Relaxed structures from a DFT study of gaseous Sn(allyl)Cl3; name: (allyl)trichlorotin

They can include metastable forms and fragments. An ion may have rearranged or come apart. Learned potentials proposed many of the starting structures.

The neutral form of Sn(allyl)Cl3 (3 C, 3 Cl, 5 H and 1 Sn atoms, singlet), relaxed in ωB97X-D3(BJ):
12
pbc="F F F"
Sn 1.065 -1.352 0.428
C -0.738 -0.242 0.574
C -0.49 1.142 0.067
C -0.823 1.561 -1.148
H -1.038 -0.263 1.623
H -1.476 -0.779 -0.023
H 0.028 1.816 0.744
H -0.601 2.57 -1.474
H -1.327 0.91 -1.856
Cl 2.834 -0.205 1.343
Cl 1.594 -1.767 -1.768
Cl 0.972 -3.39 1.489

The cation of Sn(allyl)Cl3 (3 C, 3 Cl, 5 H and 1 Sn atoms, charge +1, doublet), relaxed in ωB97X-D3(BJ):
12
pbc="F F F"
Sn -1.051 1.346 0.503
C 1.528 -1.206 0.322
C 0.821 -0.524 -0.664
C -0.583 -0.537 -0.747
H 1.01 -1.768 1.093
H 2.611 -1.2 0.333
H 1.377 0.066 -1.389
H -1.049 -0.214 -1.677
H -1.135 -1.274 -0.163
Cl -3.291 1.46 0.305
Cl 0.084 3.018 -0.497
Cl -0.322 0.832 2.58

The anion of Sn(allyl)Cl3 (3 C, 3 Cl, 5 H and 1 Sn atoms, charge -1, doublet), relaxed in ωB97X-D3(BJ):
12
pbc="F F F"
Sn 1.689 -1.603 0.679
C -1.951 0.374 0.543
C -1.068 1.411 0.311
C -0.043 1.361 -0.614
H -2.731 0.459 1.291
H -1.854 -0.562 0.004
H -1.177 2.318 0.905
H 0.653 2.182 -0.732
H 0.116 0.479 -1.223
Cl 3.161 -0.372 -0.853
Cl 0.15 -2.409 -1.072
Cl 3.055 -3.639 0.761

The neutral form of Sn(allyl)Cl2 (3 C, 2 Cl, 5 H and 1 Sn atoms, doublet), relaxed in ωB97X-D3(BJ):
11
pbc="F F F"
Sn 0.946 0.597 -2.075
C 0.041 -0.104 1.538
C -0.834 -0.085 0.477
C -0.774 -0.981 -0.589
H -0.029 0.628 2.333
H 0.841 -0.832 1.588
H -1.593 0.691 0.446
H -1.556 -1.007 -1.339
H -0.074 -1.812 -0.567
Cl 0.274 2.709 -1.221
Cl 2.758 0.197 -0.591

The cation of Sn(allyl)Cl2 (3 C, 2 Cl, 5 H and 1 Sn atoms, charge +1, singlet), relaxed in ωB97X-D3(BJ):
11
pbc="F F F"
Sn 1.535 1.645 -0.637
C 0.242 -0.063 1.418
C -0.717 0.224 0.529
C -0.914 -0.538 -0.745
H 0.328 0.503 2.34
H 0.921 -0.898 1.276
H -1.409 1.043 0.711
H -1.944 -0.852 -0.896
H -0.231 -1.377 -0.856
Cl -0.55 0.597 -2.119
Cl 2.738 -0.286 -1.022

The anion of Sn(allyl)Cl2 (3 C, 2 Cl, 5 H and 1 Sn atoms, charge -1, singlet), relaxed in ωB97X-D3(BJ):
11
pbc="F F F"
Sn -2.095 0.062 0.395
C 1.722 -0.5 1.041
C 0.877 -0.446 0.005
C -0.061 0.642 -0.315
H 1.832 0.338 1.726
H 2.322 -1.383 1.237
H 0.802 -1.323 -0.638
H 0.195 1.585 0.177
H -0.187 0.797 -1.388
Cl -3.146 1.912 -0.882
Cl -2.263 -1.684 -1.358
